Relaxed structures from a DFT study of Hf on Mo's site at the 1/2⟨111⟩ edge dislocation in Mo (Im-3m)

They can include metastable forms and reference structures, such as a clean host or a free molecule. Learned potentials proposed many of the starting structures, and made any amorphous part.

The defect in the dipole's cell (HfMo608), relaxed in PBEsol with the first 428 atoms held:
609
Lattice="39.4671 0 0 0.48 30.9928 -2.5555 0 0 7.6665" pbc="T T T"
Mo 0.737 15.525 -1.279
Mo 19.166 15.548 -1.276
Mo 3.352 15.666 -1.283
Mo 16.553 15.688 -1.271
Mo 5.978 15.79 -1.285
Mo 13.926 15.808 -1.269
Mo 8.623 15.868 -1.281
Mo 11.278 15.875 -1.274
Mo 3.249 20.169 -1.292
Mo 16.651 20.191 -1.264
Mo 5.921 20.255 -1.288
Mo 8.605 20.305 -1.281
Mo 11.294 20.31 -1.274
Mo 13.979 20.27 -1.267
Mo 19.516 24.539 -1.283
Mo 39.84 24.508 -1.276
Mo 3.116 24.606 -1.279
Mo 16.776 24.633 -1.279
Mo 5.853 24.684 -1.278
Mo 8.585 24.732 -1.278
Mo 11.314 24.739 -1.277
Mo 14.043 24.704 -1.277
Mo 22.545 28.731 -1.287
Mo 36.798 28.696 -1.271
Mo 39.632 28.833 -1.274
Mo 19.711 28.874 -1.284
Mo 2.982 28.958 -1.275
Mo 16.897 29.002 -1.282
Mo 5.782 29.067 -1.276
Mo 8.563 29.141 -1.276
Mo 14.105 29.103 -1.283
Mo 11.332 29.156 -1.281
Mo 7.921 9.15 -0.061
Mo 0.536 0.027 -0.001
Mo 17.433 0.123 -0.001
Mo 3.369 0.162 -0.002
Mo 6.193 0.287 -0.003
Mo 14.602 0.259 -0.001
Mo 8.998 0.365 -0.001
Mo 11.792 0.355 -0.001
Mo 26 4.092 0.002
Mo 28.751 4.053 -0.001
Mo 31.499 4.063 -0.003
Mo 34.255 4.121 -0.004
Mo 23.237 4.174 0.003
Mo 37.024 4.211 -0.005
Mo 0.342 4.321 -0.009
Mo 20.457 4.281 0.006
Mo 3.151 4.448 -0.015
Mo 17.654 4.41 0.012
Mo 6.005 4.602 -0.018
Mo 14.806 4.567 0.015
Mo 11.882 4.737 0
Mo 8.942 4.756 -0.001
Mo 26.061 8.509 -0.007
Mo 28.769 8.474 -0.003
Mo 31.477 8.481 0.001
Mo 34.185 8.527 0.005
Mo 23.36 8.578 -0.009
Mo 36.887 8.604 0.007
Mo 20.668 8.673 -0.008
Mo 39.581 8.703 0.005
Mo 2.783 8.817 0
Mo 17.996 8.785 -0.003
Mo 15.368 8.926 0.015
Mo 5.402 8.957 -0.021
Mo 10.372 9.237 0.008
Mo 20.845 13.179 -0.012
Mo 39.395 13.207 0.009
Mo 2.541 13.349 0.006
Mo 18.233 13.32 -0.008
Mo 5.145 13.5 0.004
Mo 15.631 13.474 -0.004
Mo 7.76 13.626 0.002
Mo 13.021 13.609 -0.001
Mo 10.391 13.67 0
Mo 2.426 17.883 -0.013
Mo 18.353 17.864 0.012
Mo 5.066 17.995 -0.012
Mo 15.719 17.981 0.014
Mo 7.724 18.072 -0.007
Mo 10.396 18.096 0.002
Mo 13.065 18.064 0.01
Mo 2.286 22.367 -0.008
Mo 15.813 22.448 0.007
Mo 18.508 22.36 0.006
Mo 4.986 22.452 -0.007
Mo 7.693 22.509 -0.004
Mo 10.401 22.529 0.001
Mo 13.109 22.507 0.004
Mo 21.483 26.634 -0.013
Mo 38.8 26.642 0.008
Mo 2.124 26.756 0.004
Mo 18.688 26.756 -0.007
Mo 4.898 26.854 0.002
Mo 7.657 26.924 0.001
Mo 10.407 26.95 0
Mo 13.156 26.926 -0.003
Mo 15.914 26.857 -0.004
Mo 30.145 30.628 -0.002
Mo 27.348 30.669 -0.003
Mo 32.944 30.681 0
Mo 24.531 30.783 -0.001
Mo 35.763 30.797 -0.001
Mo 21.696 30.924 -0.001
Mo 38.594 30.931 -0.001
Mo 12.836 9.119 0.058
Mo 4.847 6.682 1.25
Mo 7.726 6.818 1.226
Mo 30.587 1.847 1.276
Mo 25.041 1.926 1.281
Mo 27.819 1.855 1.279
Mo 33.362 1.905 1.274
Mo 22.242 2.038 1.281
Mo 36.157 2.006 1.274
Mo 38.969 2.127 1.272
Mo 19.421 2.17 1.283
Mo 2.33 2.26 1.269
Mo 16.58 2.319 1.285
Mo 5.179 2.408 1.269
Mo 8.033 2.543 1.271
Mo 13.721 2.477 1.281
Mo 10.875 2.571 1.279
Mo 25.12 6.316 1.276
Mo 27.85 6.268 1.276
Mo 30.578 6.262 1.276
Mo 33.309 6.298 1.277
Mo 22.385 6.396 1.278
Mo 36.044 6.367 1.277
Mo 19.643 6.496 1.283
Mo 38.785 6.46 1.275
Mo 2.066 6.567 1.267
Mo 16.886 6.612 1.296
Mo 14.068 6.742 1.31
Mo 11.056 6.852 1.3
Mo 22.534 10.842 1.262
Mo 38.594 10.906 1.29
Mo 1.764 11.03 1.288
Mo 19.887 10.957 1.265
Mo 17.268 11.093 1.27
Mo 4.369 11.178 1.281
Mo 14.681 11.264 1.281
Mo 6.945 11.353 1.271
Mo 12.107 11.42 1.286
Mo 9.524 11.462 1.274
Mo 1.608 15.573 1.275
Mo 17.425 15.642 1.284
Mo 4.225 15.71 1.271
Mo 6.857 15.822 1.271
Mo 14.804 15.772 1.287
Mo 9.509 15.879 1.276
Mo 12.163 15.86 1.284
Mo 1.477 20.097 1.264
Mo 4.138 20.201 1.263
Mo 14.872 20.248 1.29
Mo 17.538 20.157 1.291
Mo 6.814 20.276 1.27
Mo 9.502 20.311 1.276
Mo 12.19 20.302 1.284
Mo 1.288 24.542 1.279
Mo 4.029 24.635 1.277
Mo 17.689 24.604 1.276
Mo 6.765 24.704 1.276
Mo 9.495 24.739 1.278
Mo 12.223 24.732 1.278
Mo 14.953 24.684 1.278
Mo 23.495 28.68 1.269
Mo 37.745 28.743 1.284
Mo 20.653 28.828 1.27
Mo 1.106 28.876 1.282
Mo 3.917 28.997 1.28
Mo 17.833 28.961 1.272
Mo 6.712 29.097 1.28
Mo 12.255 29.145 1.275
Mo 15.033 29.074 1.272
Mo 9.486 29.154 1.278
Mo 37.95 4.246 2.55
Mo 1.275 4.361 2.545
Mo 4.096 4.495 2.539
Mo 6.971 4.659 2.537
Mo 26.964 8.493 2.55
Mo 21.564 8.639 2.547
Mo 24.26 8.552 2.547
Mo 6.254 9.014 2.521
Mo 8.748 9.203 2.507
Mo 19.102 13.271 2.546
Mo 3.303 17.923 2.542
Mo 5.95 18.025 2.544
Mo 3.185 22.398 2.547
Mo 5.887 22.475 2.549
Mo 19.617 26.718 2.547
Mo 1.48 0.072 2.554
Mo 18.378 0.075 2.554
Mo 4.312 0.206 2.554
Mo 15.544 0.216 2.554
Mo 7.13 0.321 2.553
Mo 12.727 0.331 2.556
Mo 9.93 0.373 2.554
Mo 24.16 4.143 2.558
Mo 26.917 4.074 2.557
Mo 29.666 4.051 2.554
Mo 32.417 4.078 2.552
Mo 35.176 4.148 2.552
Mo 21.386 4.243 2.561
Mo 18.592 4.365 2.566
Mo 15.761 4.51 2.57
Mo 12.871 4.684 2.567
Mo 9.923 4.78 2.555
Mo 29.671 8.472 2.554
Mo 32.38 8.492 2.558
Mo 35.087 8.55 2.561
Mo 37.787 8.635 2.562
Mo 1.008 8.739 2.56
Mo 18.882 8.746 2.551
Mo 3.665 8.86 2.552
Mo 16.235 8.876 2.562
Mo 13.665 9.045 2.599
Mo 11.18 9.222 2.593
Mo 0.801 13.253 2.564
Mo 3.409 13.399 2.561
Mo 16.498 13.422 2.551
Mo 6.015 13.547 2.559
Mo 13.892 13.569 2.553
Mo 8.635 13.652 2.557
Mo 11.269 13.661 2.556
Mo 16.6 17.945 2.569
Mo 13.952 18.041 2.567
Mo 8.614 18.086 2.55
Mo 11.287 18.092 2.56
Mo 16.712 22.421 2.562
Mo 8.596 22.52 2.553
Mo 11.304 22.526 2.557
Mo 14.012 22.491 2.56
Mo 39.732 26.682 2.562
Mo 3.05 26.791 2.558
Mo 16.837 26.826 2.55
Mo 5.819 26.882 2.557
Mo 8.574 26.938 2.556
Mo 11.323 26.948 2.554
Mo 14.074 26.907 2.552
Mo 28.282 30.645 2.554
Mo 31.076 30.636 2.555
Mo 25.472 30.74 2.554
Mo 33.881 30.716 2.556
Mo 36.706 30.841 2.555
Mo 22.642 30.876 2.555
Mo 39.539 30.976 2.555
Mo 28.742 1.844 3.833
Mo 25.969 1.896 3.836
Mo 31.511 1.86 3.83
Mo 34.292 1.935 3.829
Mo 23.177 1.997 3.836
Mo 37.092 2.045 3.829
Mo 20.364 2.124 3.837
Mo 0.443 2.17 3.827
Mo 3.277 2.308 3.824
Mo 17.53 2.267 3.84
Mo 14.674 2.425 3.839
Mo 6.132 2.458 3.825
Mo 8.98 2.568 3.826
Mo 11.822 2.555 3.837
Mo 26.031 6.296 3.831
Mo 28.759 6.262 3.831
Mo 31.488 6.269 3.831
Mo 34.22 6.318 3.832
Mo 23.297 6.366 3.832
Mo 36.957 6.397 3.832
Mo 0.233 6.494 3.828
Mo 20.558 6.461 3.835
Mo 2.987 6.605 3.816
Mo 17.809 6.572 3.845
Mo 5.788 6.724 3.801
Mo 8.73 6.847 3.791
Mo 36.823 10.834 3.845
Mo 20.767 10.916 3.819
Mo 39.476 10.945 3.845
Mo 18.138 11.045 3.824
Mo 2.636 11.076 3.842
Mo 5.231 11.236 3.833
Mo 15.54 11.203 3.832
Mo 7.805 11.399 3.826
Mo 12.967 11.376 3.841
Mo 10.387 11.468 3.835
Mo 2.48 15.62 3.828
Mo 18.296 15.595 3.837
Mo 15.679 15.732 3.841
Mo 5.101 15.752 3.825
Mo 7.739 15.848 3.828
Mo 13.045 15.837 3.841
Mo 10.394 15.881 3.835
Mo 2.362 20.134 3.819
Mo 18.423 20.121 3.846
Mo 5.028 20.23 3.821
Mo 15.762 20.221 3.846
Mo 7.709 20.293 3.827
Mo 10.398 20.313 3.834
Mo 13.085 20.288 3.841
Mo 2.202 24.575 3.833
Mo 18.602 24.572 3.83
Mo 4.942 24.661 3.832
Mo 7.675 24.72 3.832
Mo 10.405 24.741 3.833
Mo 13.133 24.72 3.833
Mo 15.864 24.66 3.832
Mo 35.848 28.646 3.84
Mo 21.598 28.781 3.825
Mo 38.689 28.789 3.839
Mo 2.045 28.918 3.836
Mo 18.771 28.919 3.827
Mo 4.851 29.034 3.835
Mo 15.964 29.04 3.828
Mo 7.638 29.122 3.835
Mo 13.179 29.128 3.829
Mo 10.409 29.159 3.832
Mo 15.018 6.695 3.86
Mo 12.106 6.833 3.881
Mo 19.324 0.027 5.11
Mo 2.425 0.117 5.11
Mo 5.254 0.248 5.109
Mo 16.488 0.17 5.109
Mo 8.065 0.348 5.109
Mo 13.663 0.298 5.111
Mo 10.86 0.369 5.109
Mo 25.081 4.116 5.113
Mo 27.834 4.061 5.111
Mo 30.582 4.054 5.108
Mo 33.335 4.097 5.107
Mo 22.313 4.207 5.115
Mo 36.099 4.179 5.106
Mo 19.526 4.322 5.119
Mo 38.878 4.283 5.103
Mo 2.211 4.403 5.099
Mo 5.047 4.546 5.093
Mo 16.71 4.458 5.126
Mo 13.843 4.626 5.127
Mo 7.948 4.712 5.099
Mo 10.895 4.772 5.108
Mo 25.16 8.528 5.103
Mo 27.866 8.482 5.106
Mo 30.574 8.474 5.11
Mo 33.283 8.508 5.114
Mo 22.462 8.607 5.102
Mo 35.988 8.576 5.117
Mo 19.774 8.708 5.104
Mo 38.685 8.668 5.117
Mo 1.898 8.776 5.114
Mo 17.114 8.829 5.112
Mo 4.54 8.907 5.101
Mo 14.512 8.981 5.139
Mo 7.095 9.082 5.061
Mo 9.574 9.234 5.087
Mo 19.972 13.224 5.099
Mo 38.521 13.163 5.121
Mo 1.672 13.3 5.119
Mo 4.277 13.45 5.115
Mo 17.365 13.37 5.104
Mo 14.762 13.523 5.107
Mo 6.886 13.59 5.114
Mo 12.146 13.64 5.111
Mo 9.513 13.667 5.112
Mo 1.55 17.84 5.099
Mo 17.478 17.906 5.124
Mo 4.184 17.96 5.098
Mo 14.837 18.013 5.123
Mo 6.836 18.051 5.101
Mo 9.504 18.094 5.109
Mo 12.177 18.081 5.118
Mo 1.388 22.334 5.103
Mo 4.085 22.426 5.103
Mo 17.611 22.392 5.118
Mo 6.79 22.494 5.105
Mo 9.499 22.527 5.11
Mo 12.207 22.519 5.113
Mo 14.913 22.471 5.117
Mo 1.196 26.72 5.116
Mo 20.548 26.677 5.101
Mo 3.974 26.824 5.113
Mo 17.761 26.792 5.105
Mo 6.739 26.905 5.112
Mo 9.491 26.947 5.111
Mo 12.239 26.94 5.108
Mo 14.993 26.884 5.107
Mo 29.214 30.631 5.111
Mo 26.411 30.701 5.109
Mo 32.009 30.654 5.112
Mo 23.587 30.829 5.11
Mo 34.821 30.755 5.111
Mo 37.65 30.886 5.111
Mo 20.75 30.972 5.11
Mo 12.011 9.179 5.168
Mo 6.746 6.771 6.35
Mo 29.665 1.842 6.388
Mo 26.895 1.872 6.391
Mo 32.435 1.88 6.385
Mo 24.11 1.959 6.391
Mo 35.223 1.969 6.385
Mo 21.304 2.08 6.392
Mo 38.03 2.085 6.383
Mo 1.385 2.214 6.382
Mo 18.477 2.218 6.394
Mo 4.227 2.357 6.38
Mo 15.628 2.372 6.396
Mo 7.084 2.505 6.384
Mo 12.77 2.521 6.391
Mo 9.927 2.575 6.386
Mo 24.209 6.34 6.387
Mo 26.94 6.28 6.386
Mo 29.668 6.26 6.387
Mo 32.398 6.281 6.387
Mo 35.132 6.341 6.387
Mo 21.472 6.427 6.389
Mo 37.871 6.428 6.387
Mo 1.149 6.53 6.381
Mo 18.727 6.533 6.397
Mo 3.913 6.644 6.367
Mo 15.956 6.653 6.412
Mo 13.098 6.794 6.433
Mo 9.837 6.851 6.375
Mo 21.649 10.878 6.373
Mo 37.71 10.868 6.401
Mo 0.888 10.987 6.401
Mo 19.011 11 6.377
Mo 3.505 11.125 6.396
Mo 16.403 11.146 6.383
Mo 6.089 11.297 6.385
Mo 13.826 11.325 6.396
Mo 8.665 11.438 6.381
Mo 11.248 11.452 6.396
Hf 29.683 19.542 -1.282
Mo 27.055 19.628 -1.284
Mo 32.313 19.609 -1.277
Mo 24.525 19.793 -1.275
Mo 34.845 19.766 -1.284
Mo 37.444 19.927 -1.29
Mo 21.925 19.953 -1.268
Mo 0.595 20.057 -1.292
Mo 19.305 20.082 -1.265
Mo 27.964 24.182 -1.34
Mo 25.056 24.306 -1.306
Mo 22.263 24.426 -1.292
Mo 37.089 24.397 -1.264
Mo 28.252 28.447 -1.284
Mo 31.096 28.437 -1.272
Mo 33.946 28.547 -1.272
Mo 25.4 28.575 -1.285
Mo 31.361 24.171 -1.22
Mo 34.289 24.281 -1.249
Mo 28.785 12.905 -0.006
Mo 31.46 12.911 0.003
Mo 26.12 12.957 -0.013
Mo 34.125 12.973 0.008
Mo 23.471 13.052 -0.015
Mo 36.769 13.079 0.011
Mo 28.792 17.303 0.017
Mo 31.443 17.34 -0.003
Mo 26.174 17.426 0.005
Mo 34.063 17.448 -0.005
Mo 23.571 17.575 0.004
Mo 36.664 17.604 -0.01
Mo 20.968 17.726 0.009
Mo 39.273 17.749 -0.011
Mo 28.89 21.835 -0.015
Mo 31.324 21.809 0.046
Mo 26.399 21.953 -0.043
Mo 33.822 21.996 0.031
Mo 23.833 22.122 -0.008
Mo 36.409 22.142 0
Mo 21.188 22.254 0.004
Mo 39.067 22.264 -0.007
Mo 30.154 26.228 -0.001
Mo 27.204 26.319 -0.015
Mo 33.111 26.35 0.018
Mo 24.311 26.49 -0.017
Mo 35.981 26.509 0.015
Mo 26.005 24.258 1.239
Mo 25.199 10.749 1.263
Mo 27.882 10.697 1.27
Mo 30.571 10.686 1.276
Mo 33.258 10.724 1.285
Mo 35.935 10.8 1.29
Mo 27.91 15.14 1.267
Mo 30.569 15.111 1.281
Mo 25.266 15.224 1.266
Mo 33.217 15.175 1.286
Mo 35.849 15.29 1.283
Mo 22.644 15.355 1.271
Mo 38.464 15.43 1.279
Mo 20.035 15.498 1.277
Mo 30.564 19.538 1.307
Mo 27.962 19.58 1.283
Mo 25.384 19.733 1.284
Mo 33.134 19.652 1.278
Mo 35.705 19.825 1.268
Mo 22.8 19.904 1.283
Mo 20.181 20.041 1.291
Mo 38.31 19.972 1.265
Mo 29.017 24.166 1.263
Mo 32.359 24.189 1.332
Mo 35.232 24.323 1.304
Mo 23.186 24.387 1.258
Mo 38.009 24.435 1.286
Mo 20.429 24.503 1.271
Mo 29.199 28.432 1.274
Mo 26.353 28.524 1.272
Mo 32.044 28.463 1.282
Mo 34.898 28.597 1.285
Mo 27.004 12.928 2.544
Mo 24.351 13.016 2.54
Mo 21.717 13.134 2.542
Mo 32.322 17.367 2.546
Mo 34.93 17.502 2.547
Mo 37.533 17.654 2.546
Mo 0.677 17.795 2.544
Mo 29.694 21.777 2.546
Mo 27.225 21.887 2.498
Mo 24.697 22.072 2.539
Mo 0.492 22.299 2.548
Mo 25.266 26.433 2.537
Mo 22.42 26.589 2.541
Mo 29.677 12.904 2.552
Mo 32.351 12.923 2.56
Mo 35.008 13.005 2.566
Mo 37.647 13.119 2.566
Mo 29.681 17.32 2.552
Mo 27.041 17.38 2.559
Mo 24.436 17.523 2.56
Mo 21.835 17.677 2.562
Mo 19.226 17.819 2.566
Mo 32.154 21.863 2.61
Mo 34.673 22.047 2.571
Mo 22.073 22.213 2.557
Mo 37.292 22.186 2.552
Mo 19.404 22.326 2.561
Mo 28.193 26.27 2.557
Mo 31.141 26.256 2.552
Mo 34.076 26.404 2.573
Mo 36.926 26.556 2.569
Mo 26.093 10.728 3.82
Mo 28.778 10.687 3.828
Mo 31.467 10.695 3.835
Mo 34.154 10.744 3.843
Mo 23.42 10.807 3.818
Mo 28.788 15.114 3.823
Mo 31.447 15.134 3.838
Mo 26.143 15.186 3.82
Mo 34.096 15.21 3.84
Mo 23.515 15.307 3.824
Mo 36.721 15.336 3.837
Mo 20.905 15.45 3.83
Mo 39.335 15.477 3.833
Mo 28.804 19.546 3.796
Mo 31.407 19.567 3.821
Mo 26.235 19.673 3.829
Mo 33.986 19.707 3.824
Mo 23.664 19.851 3.84
Mo 36.569 19.878 3.825
Mo 21.058 19.998 3.843
Mo 39.187 20.016 3.818
Mo 26.973 24.208 3.782
Mo 30.274 24.166 3.84
Mo 24.116 24.349 3.807
Mo 21.345 24.465 3.824
Mo 38.926 24.473 3.838
Mo 30.149 28.43 3.835
Mo 27.304 28.48 3.828
Mo 32.994 28.5 3.837
Mo 24.446 28.627 3.824
Mo 33.333 24.235 3.874
Mo 36.165 24.36 3.853
Mo 27.894 12.915 5.102
Mo 30.568 12.903 5.111
Mo 33.236 12.95 5.118
Mo 25.232 12.981 5.097
Mo 35.89 13.04 5.121
Mo 22.593 13.092 5.096
Mo 27.919 17.349 5.108
Mo 30.569 17.298 5.089
Mo 33.19 17.409 5.101
Mo 25.302 17.467 5.112
Mo 22.704 17.627 5.118
Mo 35.797 17.553 5.103
Mo 38.401 17.701 5.1
Mo 20.097 17.773 5.12
Mo 28.054 21.826 5.053
Mo 30.491 21.828 5.111
Mo 25.55 22.023 5.08
Mo 35.534 22.095 5.118
Mo 22.955 22.169 5.11
Mo 38.176 22.226 5.105
Mo 20.296 22.291 5.116
Mo 29.182 26.234 5.112
Mo 32.133 26.298 5.124
Mo 26.228 26.376 5.092
Mo 23.363 26.541 5.095
Mo 35.032 26.459 5.127
Mo 37.865 26.6 5.122
Mo 32.978 21.924 5.155
Mo 26.986 10.709 6.379
Mo 29.675 10.686 6.386
Mo 32.364 10.706 6.393
Mo 24.31 10.778 6.373
Mo 35.044 10.772 6.4
Mo 29.678 15.108 6.385
Mo 32.338 15.145 6.396
Mo 27.021 15.153 6.376
Mo 34.973 15.249 6.395
Mo 24.39 15.264 6.378
Mo 21.774 15.402 6.384
Mo 37.593 15.383 6.391
